Relaxed structures from a DFT study of the asymmetric 61.9° grain boundary (1 -5 5)/(-7 -1 1) (Σ17) in L12 Ni3Si

They can include metastable forms and reference structures, such as a clean host or a free molecule. Learned potentials proposed many of the starting structures, and made any amorphous part.

A form of the boundary (195 Ni and 65 Si atoms), relaxed in r2SCAN:
260
Lattice="4.899 0 0.0001 2.4495 17.493 -0.0155 2.4483 1.0464 31.8669" pbc="T T T"
Ni 3.673 10.45 0.221
Ni 6.125 10.45 0.221
Si 2.45 1.726 0.254
Ni 4.899 1.724 0.262
Ni 3.674 13.879 0.695
Ni 6.124 13.879 0.695
Si 2.449 5.164 0.775
Ni 4.899 5.164 0.757
Si 2.45 8.569 1.216
Ni 4.899 8.573 1.227
Ni 3.674 17.317 1.206
Ni 6.124 17.317 1.206
Ni 4.899 11.994 1.648
Ni 1.226 3.28 1.721
Ni 3.672 3.28 1.721
Si 2.449 11.998 1.676
Ni 1.223 6.702 2.23
Ni 3.676 6.702 2.23
Si 2.449 15.426 2.154
Ni 4.899 15.425 2.156
Ni 2.449 1.373 2.661
Si 4.899 1.366 2.659
Ni 3.671 10.107 2.658
Ni 6.126 10.107 2.658
Ni 3.678 13.546 3.115
Ni 6.119 13.546 3.115
Ni 2.45 4.827 3.212
Si 4.899 4.83 3.19
Ni 3.679 16.95 3.626
Ni 6.118 16.95 3.626
Ni 2.449 8.24 3.682
Si 4.899 8.245 3.681
Si 4.899 11.681 3.998
Ni 1.217 2.923 4.121
Ni 3.681 2.923 4.121
Ni 2.45 11.676 4.081
Ni 2.449 15.061 4.567
Si 4.899 15.068 4.608
Ni 3.671 6.382 4.706
Ni 6.126 6.382 4.706
Si 2.449 0.984 5.027
Ni 4.899 0.966 5.056
Ni 3.691 9.814 5.094
Ni 6.107 9.814 5.094
Ni 3.703 13.213 5.549
Ni 6.095 13.212 5.549
Si 2.449 4.51 5.612
Ni 4.898 4.498 5.621
Si 2.449 7.949 6.132
Ni 3.662 16.51 6.084
Ni 6.136 16.51 6.084
Ni 4.899 7.899 6.163
Ni 1.206 2.537 6.478
Ni 3.692 2.536 6.478
Ni 2.449 11.313 6.548
Si 4.898 11.299 6.574
Si 7.348 14.699 7.099
Ni 6.124 6.011 7.25
Ni 2.449 0.679 7.306
Ni 3.674 6.012 7.25
Si 4.898 0.719 7.396
Ni 4.899 14.813 7.351
Ni 3.682 9.526 7.572
Ni 6.115 9.526 7.572
Ni 2.45 3.946 7.878
Si 4.899 4.023 7.89
Ni 3.682 12.806 7.92
Ni 6.116 12.805 7.92
Ni 2.448 7.729 8.505
Si 4.898 7.743 8.533
Ni 3.653 16.629 8.612
Ni 6.143 16.63 8.613
Ni 1.229 1.962 8.98
Ni 3.668 1.961 8.981
Si 2.449 10.877 9.068
Ni 4.898 10.927 9.122
Ni 3.689 4.287 9.816
Ni 6.11 4.289 9.816
Si 4.899 13.062 9.873
Ni 7.348 13.143 9.872
Ni 4.898 15.296 10.112
Ni 3.682 6.623 10.153
Ni 6.113 6.624 10.153
Si 7.348 15.436 10.247
Ni 3.671 9.106 10.254
Ni 6.126 9.107 10.255
Si 4.898 17.826 10.379
Ni 4.899 0.356 10.478
Ni 2.449 2.604 11.049
Si 4.899 2.7 11.039
Ni 3.667 11.449 11.155
Ni 6.13 11.449 11.154
Si 2.449 5.164 11.63
Ni 4.898 5.17 11.673
Ni 3.682 13.91 11.719
Ni 6.115 13.91 11.719
Si 4.898 7.536 11.966
Ni 2.449 7.669 11.994
Ni 3.686 16.325 12.018
Ni 6.11 16.326 12.018
Ni 4.899 9.791 12.414
Ni 1.213 1.166 12.506
Ni 3.686 1.166 12.506
Si 2.449 9.92 12.495
Ni 3.667 3.576 12.991
Ni 6.13 3.576 12.991
Si 4.899 12.325 13.063
Ni 7.348 12.339 13.071
Ni 3.658 6.032 13.523
Ni 6.14 6.032 13.522
Ni 4.899 14.824 13.583
Si 7.348 14.773 13.585
Ni 3.674 8.393 13.992
Ni 6.123 8.393 13.992
Ni 7.348 17.118 13.995
Si 4.899 17.16 14.008
Ni 2.449 2.026 14.435
Si 4.899 2.036 14.437
Ni 3.686 10.776 14.429
Ni 6.111 10.776 14.429
Si 2.449 4.46 14.935
Ni 4.899 4.461 14.922
Ni 3.68 13.203 14.988
Ni 6.117 13.202 14.988
Ni 2.449 6.883 15.487
Si 4.899 6.873 15.457
Ni 3.671 15.605 15.515
Ni 6.127 15.605 15.514
Si 2.449 9.256 15.934
Ni 4.899 9.256 15.934
Ni 3.674 18.002 15.918
Ni 6.123 18.002 15.918
Ni 3.671 2.906 16.353
Ni 6.127 2.906 16.353
Si 4.899 11.638 16.411
Ni 7.348 11.628 16.381
Ni 3.68 5.309 16.88
Ni 6.117 5.308 16.88
Ni 4.899 14.05 16.946
Si 7.348 14.051 16.933
Ni 3.687 7.735 17.439
Ni 6.111 7.735 17.439
Si 4.899 16.475 17.431
Ni 7.348 16.485 17.433
Ni 2.45 1.393 17.873
Si 4.899 1.351 17.86
Ni 3.674 10.118 17.875
Ni 6.124 10.118 17.875
Si 2.449 3.739 18.283
Ni 4.899 3.687 18.285
Ni 3.657 12.479 18.345
Ni 6.14 12.479 18.345
Ni 2.45 6.172 18.797
Si 4.899 6.186 18.805
Ni 3.668 14.936 18.877
Ni 6.13 14.935 18.877
Si 7.348 8.591 19.373
Ni 6.112 17.345 19.362
Ni 8.584 17.345 19.362
Ni 4.899 8.72 19.454
Ni 6.111 2.186 19.85
Ni 3.687 2.186 19.85
Ni 7.348 10.843 19.874
Si 4.899 10.975 19.902
Ni 3.682 4.601 20.149
Ni 6.116 4.601 20.148
Ni 4.899 13.341 20.195
Si 7.348 13.347 20.238
Ni 3.668 7.062 20.713
Ni 6.13 7.062 20.713
Si 4.898 15.811 20.828
Ni 7.349 15.907 20.818
Ni 4.899 18.155 21.389
Si 7.349 18.178 21.474
Si 2.45 3.075 21.62
Ni 3.671 9.404 21.613
Ni 6.126 9.405 21.613
Ni 3.684 11.887 21.714
Ni 6.115 11.888 21.715
Ni 4.899 3.215 21.756
Ni 2.449 5.368 21.996
Si 4.899 5.449 21.994
Ni 3.688 14.222 22.052
Ni 6.108 14.224 22.052
Ni 4.899 7.585 22.745
Si 7.348 7.634 22.8
Ni 6.13 16.55 22.887
Ni 8.568 16.549 22.888
Ni 3.654 1.881 23.255
Ni 6.145 1.882 23.256
Si 4.899 10.768 23.335
Ni 7.349 10.782 23.363
Ni 3.682 5.706 23.948
Ni 6.116 5.706 23.948
Si 4.899 14.488 23.978
Ni 7.348 14.565 23.99
Ni 3.683 8.985 24.296
Ni 6.115 8.986 24.296
Ni 4.898 3.698 24.517
Si 4.899 17.792 24.472
Ni 3.674 12.5 24.618
Ni 6.124 12.499 24.618
Ni 7.349 17.832 24.562
Si 2.449 3.813 24.769
Si 4.899 7.212 25.294
Ni 7.348 7.198 25.319
Ni 6.105 15.975 25.39
Ni 8.592 15.974 25.39
Ni 4.898 10.612 25.704
Si 7.348 10.562 25.736
Ni 3.662 2.001 25.784
Ni 6.136 2.001 25.784
Ni 4.899 14.013 26.247
Ni 3.703 5.299 26.319
Ni 6.095 5.299 26.319
Si 7.349 14.001 26.256
Ni 3.691 8.697 26.774
Ni 6.106 8.697 26.774
Ni 4.898 17.545 26.812
Si 7.348 17.527 26.841
Ni 3.672 12.129 27.162
Ni 6.126 12.129 27.162
Si 4.899 3.443 27.26
Ni 7.348 3.45 27.301
Ni 6.116 15.588 27.746
Ni 8.58 15.588 27.746
Ni 7.348 6.835 27.787
Si 4.899 6.831 27.87
Ni 3.679 1.561 28.242
Ni 6.118 1.561 28.242
Si 4.899 10.266 28.187
Ni 7.348 10.271 28.186
Si 4.898 13.681 28.678
Ni 7.348 13.684 28.655
Ni 3.678 4.965 28.753
Ni 6.119 4.965 28.753
Ni 3.671 8.404 29.21
Ni 6.126 8.404 29.21
Si 4.899 17.145 29.209
Ni 7.348 17.138 29.207
Ni 6.121 11.81 29.638
Ni 8.574 11.81 29.638
Ni 4.898 3.086 29.712
Si 7.348 3.085 29.714
Ni 6.125 15.231 30.147
Ni 8.571 15.231 30.147
Ni 4.899 6.517 30.22
Si 7.348 6.513 30.192
Ni 4.898 9.938 30.641
Ni 3.673 1.194 30.661
Ni 6.124 1.194 30.661
Si 7.348 9.942 30.652
Ni 4.899 13.347 31.11
Si 7.348 13.347 31.093
Ni 3.673 4.632 31.173
Ni 6.124 4.632 31.173
Ni 3.673 8.061 31.647
Ni 6.124 8.061 31.647
Ni 4.898 16.787 31.606
Si 7.348 16.785 31.614

A form of the boundary (195 Ni and 65 Si atoms), relaxed in r2SCAN:
260
Lattice="4.899 0 0.0001 2.4495 17.493 0 2.4489 1.0728 31.8737" pbc="T T T"
Ni 3.674 10.428 0.216
Ni 6.125 10.428 0.217
Si 2.45 1.725 0.262
Ni 4.899 1.722 0.286
Ni 4.899 5.162 0.735
Ni 3.675 13.896 0.694
Ni 6.123 13.897 0.694
Si 2.45 5.159 0.764
Si 2.449 8.571 1.226
Ni 3.675 17.305 1.204
Ni 6.124 17.305 1.205
Ni 4.899 8.57 1.259
Ni 4.899 11.994 1.632
Ni 1.225 3.298 1.734
Ni 3.673 3.298 1.733
Si 2.449 12 1.656
Si 2.449 15.428 2.139
Ni 1.222 6.66 2.224
Ni 3.678 6.66 2.225
Ni 4.899 15.421 2.17
Ni 2.45 1.387 2.646
Si 4.899 1.375 2.667
Ni 3.667 10.141 2.663
Ni 6.129 10.141 2.664
Ni 3.677 13.515 3.113
Ni 6.121 13.515 3.113
Si 4.899 4.821 3.212
Ni 2.449 4.817 3.256
Ni 2.45 8.212 3.614
Si 4.899 8.218 3.65
Ni 3.684 16.988 3.627
Ni 6.113 16.987 3.628
Si 4.899 11.694 4.045
Ni 1.215 2.902 4.139
Ni 3.685 2.903 4.138
Ni 2.449 11.69 4.139
Ni 2.45 15.107 4.468
Si 4.899 15.102 4.548
Ni 3.674 6.397 4.732
Ni 6.123 6.397 4.73
Si 2.449 0.968 5.036
Ni 4.899 0.924 5.104
Ni 3.67 9.702 5.066
Ni 6.129 9.702 5.067
Si 2.449 4.522 5.641
Ni 4.899 4.501 5.639
Ni 3.676 13.389 5.602
Ni 6.122 13.39 5.602
Ni 3.66 16.397 6.121
Ni 6.138 16.396 6.121
Si 2.45 7.921 6.16
Ni 4.899 7.91 6.231
Ni 4.899 11.372 6.284
Si 2.449 11.336 6.357
Ni 1.207 2.525 6.49
Ni 3.692 2.525 6.489
Ni 2.45 0.645 7.287
Ni 3.676 6.023 7.303
Ni 6.124 6.023 7.302
Si 7.348 14.663 7.337
Si 4.899 0.699 7.404
Ni 3.678 9.67 7.534
Ni 6.12 9.67 7.535
Ni 4.899 14.719 7.519
Ni 2.449 3.938 7.885
Si 4.899 4.014 7.899
Ni 3.667 12.616 7.887
Ni 6.131 12.616 7.887
Ni 2.45 7.842 8.493
Si 4.899 7.837 8.543
Ni 3.653 16.629 8.63
Ni 6.145 16.627 8.629
Ni 1.232 1.957 8.98
Ni 3.667 1.956 8.98
Si 2.45 10.858 9.173
Ni 4.899 10.912 9.179
Ni 3.687 4.305 9.817
Ni 6.112 4.306 9.817
Si 4.899 13.099 9.814
Ni 7.349 13.222 9.805
Ni 3.679 6.649 10.112
Ni 6.118 6.649 10.111
Ni 4.899 15.329 10.148
Ni 3.673 9.12 10.303
Ni 6.126 9.12 10.303
Si 7.349 15.474 10.284
Si 4.899 17.835 10.397
Ni 4.899 0.374 10.495
Ni 2.449 2.617 11.045
Si 4.899 2.718 11.033
Ni 3.666 11.503 11.171
Ni 6.132 11.503 11.171
Si 2.449 5.2 11.623
Ni 4.899 5.214 11.664
Ni 3.681 13.929 11.703
Ni 6.117 13.93 11.703
Si 4.899 7.568 11.952
Ni 2.449 7.665 11.991
Ni 3.687 16.348 12.049
Ni 6.111 16.348 12.048
Ni 4.899 9.84 12.426
Ni 1.213 1.194 12.516
Ni 3.686 1.194 12.516
Si 2.45 9.942 12.497
Ni 3.668 3.607 12.976
Ni 6.13 3.606 12.976
Si 4.899 12.368 13.087
Ni 7.348 12.376 13.087
Ni 3.659 6.057 13.525
Ni 6.139 6.057 13.525
Ni 4.9 14.829 13.583
Si 7.349 14.792 13.583
Ni 3.674 8.423 13.986
Ni 6.124 8.423 13.986
Si 4.899 17.185 14.019
Ni 7.348 17.15 14.008
Ni 2.45 2.062 14.44
Si 4.899 2.067 14.439
Ni 3.686 10.805 14.435
Ni 6.113 10.805 14.435
Si 2.449 4.484 14.924
Ni 4.899 4.479 14.914
Ni 3.68 13.229 15.009
Ni 6.119 13.228 15.01
Ni 2.449 6.919 15.482
Si 4.899 6.902 15.455
Ni 3.672 15.63 15.513
Ni 6.127 15.63 15.513
Ni 1.225 0.536 15.937
Ni 3.674 0.536 15.937
Si 2.45 9.283 15.937
Ni 4.899 9.283 15.937
Ni 3.671 2.936 16.361
Ni 6.125 2.936 16.361
Ni 7.348 11.647 16.391
Si 4.898 11.663 16.419
Ni 3.678 5.337 16.864
Ni 6.118 5.337 16.865
Ni 4.898 14.087 16.96
Si 7.348 14.082 16.95
Ni 3.685 7.761 17.438
Ni 6.112 7.76 17.439
Si 4.898 16.498 17.434
Ni 7.348 16.503 17.434
Ni 2.449 1.416 17.866
Si 4.898 1.38 17.855
Ni 3.674 10.142 17.888
Ni 6.123 10.142 17.888
Ni 4.898 3.736 18.291
Si 2.449 3.774 18.291
Ni 3.659 12.509 18.349
Ni 6.138 12.509 18.349
Ni 2.449 6.189 18.787
Si 4.898 6.197 18.787
Ni 3.668 14.96 18.897
Ni 6.13 14.959 18.898
Si 7.348 8.624 19.377
Ni 4.898 8.725 19.447
Ni 6.112 17.372 19.357
Ni 8.584 17.372 19.357
Ni 3.687 2.217 19.826
Ni 6.11 2.218 19.825
Ni 7.348 10.901 19.883
Si 4.899 10.998 19.922
Ni 3.68 4.636 20.171
Ni 6.116 4.636 20.17
Ni 4.899 13.351 20.21
Si 7.348 13.366 20.251
Ni 3.665 7.063 20.703
Ni 6.131 7.063 20.702
Si 4.898 15.847 20.84
Ni 7.348 15.949 20.829
Ni 4.898 18.192 21.379
Si 4.898 0.73 21.477
Si 2.449 3.092 21.589
Ni 3.672 9.445 21.571
Ni 6.125 9.446 21.571
Ni 4.899 3.236 21.726
Ni 3.68 11.916 21.762
Ni 6.118 11.917 21.762
Ni 2.449 5.343 22.068
Si 4.898 5.467 22.06
Ni 3.686 14.26 22.056
Ni 6.11 14.261 22.057
Ni 4.899 7.654 22.695
Si 7.348 7.708 22.701
Ni 6.131 16.61 22.894
Ni 8.565 16.609 22.894
Ni 3.652 1.939 23.244
Ni 6.144 1.937 23.244
Si 4.899 10.729 23.331
Ni 7.348 10.724 23.381
Ni 3.666 5.95 23.986
Ni 6.13 5.95 23.986
Si 4.898 14.552 23.975
Ni 7.348 14.628 23.989
Ni 3.678 8.896 24.339
Ni 6.12 8.896 24.34
Ni 4.899 3.847 24.354
Si 2.449 3.902 24.537
Si 4.899 17.867 24.47
Ni 3.674 12.542 24.572
Ni 6.122 12.543 24.571
Ni 7.347 17.92 24.587
Ni 6.106 16.04 25.385
Ni 8.59 16.041 25.384
Si 7.348 7.23 25.517
Ni 4.898 7.194 25.59
Ni 4.899 10.656 25.642
Si 7.348 10.645 25.714
Ni 3.659 2.17 25.753
Ni 6.138 2.169 25.753
Si 7.348 14.044 26.232
Ni 4.898 14.065 26.235
Ni 3.676 5.176 26.272
Ni 6.121 5.176 26.272
Ni 3.669 8.864 26.806
Ni 6.127 8.864 26.807
Ni 4.899 17.642 26.77
Si 7.348 17.597 26.838
Ni 3.674 12.169 27.143
Ni 6.124 12.169 27.142
Si 4.899 3.463 27.326
Ni 7.348 3.459 27.406
Ni 7.348 6.876 27.735
Ni 6.112 15.663 27.735
Ni 8.583 15.663 27.735
Si 4.899 6.872 27.829
Ni 3.684 1.579 28.246
Ni 6.113 1.578 28.246
Si 4.898 10.348 28.224
Ni 7.348 10.353 28.26
Ni 7.348 13.748 28.618
Si 4.898 13.745 28.662
Ni 3.677 5.051 28.761
Ni 6.12 5.051 28.761
Ni 3.668 8.425 29.21
Ni 6.13 8.425 29.211
Si 4.898 17.191 29.206
Ni 7.348 17.179 29.228
Ni 6.119 11.906 29.649
Ni 4.899 3.145 29.704
Si 7.348 3.138 29.735
Ni 8.576 11.905 29.65
Ni 6.124 15.267 30.14
Ni 8.572 15.268 30.14
Ni 4.898 6.571 30.242
Si 7.348 6.565 30.218
Ni 4.899 9.996 30.615
Si 7.348 9.995 30.648
Ni 3.673 1.261 30.669
Ni 6.123 1.261 30.67
Ni 4.898 13.404 31.139
Si 7.348 13.407 31.11
Ni 3.675 4.669 31.18
Ni 6.122 4.669 31.179
Ni 4.899 16.844 31.588
Si 7.348 16.841 31.612
Ni 3.673 8.138 31.657
Ni 6.123 8.138 31.658

A form of the boundary (195 Ni and 65 Si atoms), relaxed in r2SCAN:
260
Lattice="4.899 0 -0.0029 2.4495 17.493 0.009 2.467 1.0603 31.8745" pbc="T T T"
Ni 3.674 10.427 0.222
Ni 6.124 10.428 0.223
Si 2.45 1.725 0.269
Ni 4.899 1.722 0.293
Ni 4.899 5.162 0.741
Ni 3.675 13.897 0.7
Ni 6.122 13.896 0.7
Si 2.449 5.159 0.771
Si 2.449 8.571 1.232
Ni 3.675 17.305 1.21
Ni 6.124 17.305 1.211
Ni 4.899 8.57 1.265
Ni 4.898 11.994 1.637
Ni 1.225 3.299 1.741
Ni 3.673 3.299 1.74
Si 2.449 12 1.662
Si 2.45 15.428 2.144
Ni 1.221 6.66 2.23
Ni 3.678 6.66 2.231
Ni 4.899 15.421 2.176
Ni 2.449 1.388 2.652
Si 4.899 1.375 2.674
Ni 3.667 10.141 2.669
Ni 6.13 10.142 2.67
Ni 3.678 13.515 3.119
Ni 6.121 13.514 3.118
Si 4.899 4.821 3.219
Ni 2.45 4.818 3.264
Ni 2.449 8.213 3.62
Ni 3.684 16.988 3.633
Ni 6.113 16.989 3.634
Si 4.899 8.218 3.656
Si 4.899 11.694 4.049
Ni 1.215 2.902 4.146
Ni 3.685 2.902 4.145
Ni 2.45 11.691 4.146
Ni 2.448 15.108 4.473
Si 4.899 15.103 4.552
Ni 3.674 6.398 4.738
Ni 6.122 6.397 4.738
Si 2.449 0.968 5.043
Ni 4.899 0.922 5.112
Ni 3.67 9.701 5.073
Ni 6.128 9.702 5.074
Si 2.448 4.523 5.648
Ni 4.897 4.501 5.646
Ni 3.676 13.393 5.609
Ni 6.122 13.392 5.609
Ni 3.66 16.393 6.127
Ni 6.138 16.394 6.13
Si 2.449 7.921 6.166
Ni 4.899 7.911 6.24
Ni 4.898 11.374 6.287
Si 2.449 11.337 6.362
Ni 1.206 2.526 6.496
Ni 3.69 2.524 6.496
Ni 2.446 0.645 7.293
Ni 3.674 6.025 7.309
Ni 6.122 6.024 7.31
Si 7.349 14.663 7.345
Si 4.897 0.699 7.411
Ni 3.677 9.673 7.541
Ni 6.119 9.673 7.542
Ni 4.9 14.718 7.533
Ni 2.449 3.939 7.89
Si 4.898 4.014 7.905
Ni 3.667 12.614 7.893
Ni 6.13 12.613 7.893
Ni 2.448 7.844 8.499
Si 4.897 7.84 8.55
Ni 3.649 16.627 8.634
Ni 6.141 16.632 8.638
Ni 1.23 1.961 8.986
Ni 3.665 1.957 8.987
Si 2.449 10.859 9.182
Ni 4.898 10.914 9.188
Ni 3.687 4.307 9.822
Ni 6.112 4.311 9.822
Si 4.899 13.104 9.819
Ni 7.348 13.226 9.81
Ni 3.677 6.65 10.121
Ni 6.115 6.653 10.119
Ni 4.896 15.334 10.155
Ni 3.673 9.121 10.31
Ni 6.126 9.123 10.31
Si 7.346 15.476 10.292
Si 2.447 0.346 10.394
Ni 4.899 0.377 10.501
Si 4.899 2.723 11.04
Ni 2.448 2.621 11.052
Ni 3.665 11.506 11.178
Ni 6.131 11.507 11.177
Si 2.448 5.202 11.629
Ni 4.898 5.216 11.67
Ni 3.68 13.932 11.709
Ni 6.116 13.934 11.709
Si 4.898 7.57 11.96
Ni 2.449 7.668 11.998
Ni 3.684 16.351 12.056
Ni 6.109 16.353 12.054
Ni 4.898 9.843 12.433
Ni 1.213 1.197 12.523
Ni 3.685 1.198 12.522
Si 2.449 9.945 12.505
Ni 3.667 3.61 12.983
Ni 6.128 3.609 12.984
Si 4.898 12.372 13.094
Ni 7.347 12.38 13.094
Ni 3.658 6.06 13.531
Ni 6.138 6.06 13.531
Ni 4.899 14.832 13.589
Si 7.348 14.796 13.59
Ni 3.674 8.427 13.993
Ni 6.123 8.426 13.993
Si 4.898 17.189 14.025
Ni 7.347 17.154 14.015
Ni 2.449 2.066 14.447
Si 4.898 2.071 14.447
Ni 3.685 10.809 14.442
Ni 6.112 10.809 14.442
Si 2.449 4.486 14.931
Ni 4.898 4.482 14.921
Ni 3.678 13.232 15.016
Ni 6.118 13.232 15.017
Ni 2.449 6.922 15.489
Si 4.898 6.906 15.462
Ni 3.671 15.633 15.519
Ni 6.125 15.633 15.519
Ni 3.674 0.54 15.935
Ni 6.123 0.54 15.935
Ni 4.898 9.286 15.944
Si 7.348 9.286 15.944
Ni 3.69 2.92 16.362
Ni 6.145 2.92 16.362
Si 4.917 11.648 16.419
Ni 7.367 11.631 16.391
Ni 3.698 5.321 16.864
Ni 6.137 5.321 16.864
Si 7.367 14.067 16.95
Ni 4.917 14.072 16.96
Ni 3.704 7.745 17.438
Ni 6.131 7.745 17.439
Si 4.917 16.483 17.434
Ni 7.367 16.488 17.434
Ni 2.469 1.399 17.866
Si 4.918 1.364 17.855
Ni 3.693 10.127 17.887
Ni 6.142 10.127 17.888
Ni 4.917 3.721 18.291
Si 2.468 3.758 18.291
Ni 3.678 12.493 18.349
Ni 6.157 12.493 18.349
Ni 2.469 6.173 18.787
Si 4.917 6.181 18.787
Ni 3.687 14.944 18.897
Ni 6.149 14.943 18.898
Si 7.367 8.608 19.376
Ni 4.917 8.71 19.447
Ni 6.13 17.355 19.359
Ni 8.602 17.356 19.358
Ni 3.707 2.201 19.826
Ni 6.131 2.203 19.824
Ni 7.367 10.885 19.882
Si 4.918 10.984 19.921
Ni 3.699 4.62 20.172
Ni 6.136 4.621 20.171
Ni 4.917 13.337 20.211
Si 7.367 13.351 20.252
Ni 3.685 7.046 20.703
Ni 6.151 7.047 20.703
Si 4.917 15.831 20.841
Ni 7.368 15.932 20.829
Ni 4.916 18.176 21.38
Si 4.919 0.714 21.478
Si 2.469 3.077 21.588
Ni 3.69 9.43 21.57
Ni 6.143 9.432 21.571
Ni 4.92 3.22 21.725
Ni 3.7 11.9 21.762
Ni 6.138 11.903 21.76
Ni 2.467 5.327 22.071
Si 4.917 5.45 22.061
Ni 3.704 14.243 22.059
Ni 6.128 14.246 22.059
Ni 4.918 7.64 22.693
Si 7.366 7.694 22.699
Ni 6.151 16.596 22.894
Ni 8.586 16.592 22.895
Ni 3.675 1.921 23.242
Ni 6.166 1.927 23.246
Si 4.918 10.714 23.33
Ni 7.367 10.709 23.382
Ni 3.685 5.94 23.987
Ni 6.148 5.939 23.987
Si 4.917 14.539 23.976
Ni 7.366 14.615 23.99
Ni 4.916 3.836 24.348
Ni 3.697 8.88 24.339
Ni 6.138 8.88 24.34
Si 2.467 3.89 24.535
Si 4.919 17.854 24.47
Ni 3.694 12.529 24.57
Ni 6.141 12.528 24.571
Ni 7.37 17.908 24.587
Ni 6.125 16.029 25.385
Ni 8.61 16.027 25.384
Si 7.367 7.216 25.519
Ni 4.917 7.179 25.594
Ni 4.916 10.642 25.641
Si 7.366 10.632 25.715
Ni 3.677 2.159 25.751
Ni 6.156 2.16 25.753
Si 7.367 14.031 26.233
Ni 4.918 14.052 26.235
Ni 3.694 5.161 26.272
Ni 6.14 5.16 26.272
Ni 3.687 8.851 26.807
Ni 6.146 8.852 26.808
Ni 4.916 17.631 26.769
Si 7.366 17.585 26.838
Ni 3.693 12.156 27.143
Ni 6.142 12.155 27.142
Si 4.917 3.45 27.329
Ni 7.367 3.445 27.408
Ni 7.366 6.862 27.735
Ni 6.131 15.652 27.736
Ni 8.601 15.651 27.735
Si 4.916 6.859 27.831
Ni 3.703 1.565 28.246
Ni 6.131 1.565 28.247
Si 4.917 10.336 28.225
Ni 7.367 10.34 28.261
Ni 7.366 13.736 28.617
Si 4.917 13.732 28.662
Ni 3.695 5.039 28.763
Ni 6.138 5.038 28.762
Ni 3.686 8.412 29.211
Ni 6.148 8.412 29.211
Si 4.917 17.178 29.207
Ni 7.366 17.166 29.229
Ni 6.138 11.893 29.65
Ni 4.916 3.132 29.704
Si 7.366 3.125 29.736
Ni 8.594 11.894 29.65
Ni 6.142 15.255 30.141
Ni 8.59 15.254 30.14
Ni 4.917 6.559 30.244
Si 7.366 6.553 30.219
Ni 4.916 9.983 30.615
Si 7.366 9.983 30.648
Ni 3.691 1.248 30.67
Ni 6.141 1.249 30.671
Ni 4.917 13.391 31.14
Si 7.366 13.394 31.11
Ni 3.693 4.657 31.181
Ni 6.141 4.656 31.18
Ni 4.916 16.831 31.588
Si 7.366 16.828 31.612
Ni 3.691 8.126 31.658
Ni 6.142 8.126 31.658
